Relaxed structures from a DFT study of AlHCl adsorbed on Al/Co-terminated CoAl(110)

They can include metastable forms and reference structures, such as a clean host or a free molecule. Learned potentials proposed many of the starting structures, and made any amorphous part.

A slab (Al33ClCo32H), relaxed in rev-vdW-DF2 with the first 32 atoms held:
67
Lattice="9.8332 0 0 -3.2777 9.2708 0 0 0 22.5" pbc="T T F"
Al 0 0 6
Co 2.458 0 6
Al 4.917 0 6
Co 7.375 0 6
Co -0.819 2.318 6
Al 1.639 2.318 6
Co 4.097 2.318 6
Al 6.555 2.318 6
Al -1.639 4.635 6
Co 0.819 4.635 6
Al 3.278 4.635 6
Co 5.736 4.635 6
Co -2.458 6.953 6
Al 0 6.953 6
Co 2.458 6.953 6
Al 4.917 6.953 6
Co 0.819 1.159 8.007
Al 3.278 1.159 8.007
Co 5.736 1.159 8.007
Al 8.194 1.159 8.007
Al 0 3.477 8.007
Co 2.458 3.477 8.007
Al 4.917 3.477 8.007
Co 7.375 3.477 8.007
Co -0.819 5.794 8.007
Al 1.639 5.794 8.007
Co 4.097 5.794 8.007
Al 6.555 5.794 8.007
Al -1.639 8.112 8.007
Co 0.819 8.112 8.007
Al 3.278 8.112 8.007
Co 5.736 8.112 8.007
Co 7.37 0.007 9.996
Al 1.647 2.312 10.013
Co 4.105 2.316 9.996
Al 6.551 2.312 10.029
Co 8.995 2.328 10.01
Al -1.638 4.637 10.03
Co 0.817 4.642 9.996
Al 3.276 4.636 10.007
Co 5.752 4.621 10.01
Co -2.451 6.952 9.995
Al 0.002 6.956 10.027
Co 2.452 6.953 10
Al 4.908 6.959 10.013
Al -3.277 9.27 10.007
Co -0.817 9.265 10
Al 1.637 9.268 10.023
Co 0.823 1.129 11.929
Co 5.729 1.149 11.948
Co 2.488 3.481 11.931
Co 4.067 5.788 11.929
Co 5.73 8.142 11.931
Co -0.837 5.769 11.992
Co 0.818 8.11 11.957
Al 3.269 1.159 12.142
Al 8.211 1.157 12.128
Al 0.071 3.442 12.052
Al 4.91 3.491 12.128
Co 7.364 3.46 12.079
Al 6.499 5.85 12.052
Al 3.281 8.103 12.142
Al 1.616 5.784 12.169
Al -1.641 8.087 12.169
H 7.103 3.097 13.544
Al -1.592 4.702 13.89
Cl -1.611 4.678 15.992

A slab (Al33ClCo32H), relaxed in rev-vdW-DF2 with the first 32 atoms held:
67
Lattice="9.8332 0 0 -3.2777 9.2708 0 0 0 22.5" pbc="T T F"
Al 0 0 6
Co 2.458 0 6
Al 4.917 0 6
Co 7.375 0 6
Co -0.819 2.318 6
Al 1.639 2.318 6
Co 4.097 2.318 6
Al 6.555 2.318 6
Al -1.639 4.635 6
Co 0.819 4.635 6
Al 3.278 4.635 6
Co 5.736 4.635 6
Co -2.458 6.953 6
Al 0 6.953 6
Co 2.458 6.953 6
Al 4.917 6.953 6
Co 0.819 1.159 8.007
Al 3.278 1.159 8.007
Co 5.736 1.159 8.007
Al 8.194 1.159 8.007
Al 0 3.477 8.007
Co 2.458 3.477 8.007
Al 4.917 3.477 8.007
Co 7.375 3.477 8.007
Co -0.819 5.794 8.007
Al 1.639 5.794 8.007
Co 4.097 5.794 8.007
Al 6.555 5.794 8.007
Al -1.639 8.112 8.007
Co 0.819 8.112 8.007
Al 3.278 8.112 8.007
Co 5.736 8.112 8.007
Co 7.37 0.009 9.992
Al 9.831 -0.001 10.011
Co -0.82 2.317 9.998
Al 1.635 2.321 10.014
Co 4.107 2.316 9.992
Al 6.562 2.327 10.017
Co 0.813 4.639 9.991
Al 3.278 4.633 10.01
Co 5.735 4.635 9.998
Al 8.191 4.631 10.015
Co -2.453 6.948 9.991
Al 0.001 6.954 10.046
Co 2.444 6.961 10.012
Al 4.921 6.951 10.014
Co -0.807 9.261 10.012
Al 1.632 9.261 10.042
Co 0.81 1.149 11.934
Co 2.453 3.492 11.933
Co 7.379 3.482 11.946
Co -0.839 5.767 11.94
Co 4.091 5.783 11.934
Co 5.752 8.113 11.932
Co 5.734 1.156 11.973
Al 3.26 1.208 12.072
Al 8.183 1.152 12.149
Al 0.003 3.46 12.143
Al 4.914 3.464 12.149
Al 1.644 5.773 12.101
Al 6.539 5.792 12.143
Al -1.661 8.109 12.102
Co 0.816 8.107 12.083
Al 3.33 8.112 12.071
Al 5.388 0.669 14.152
Cl 0.809 8.093 14.475
H 5.741 1.173 15.617
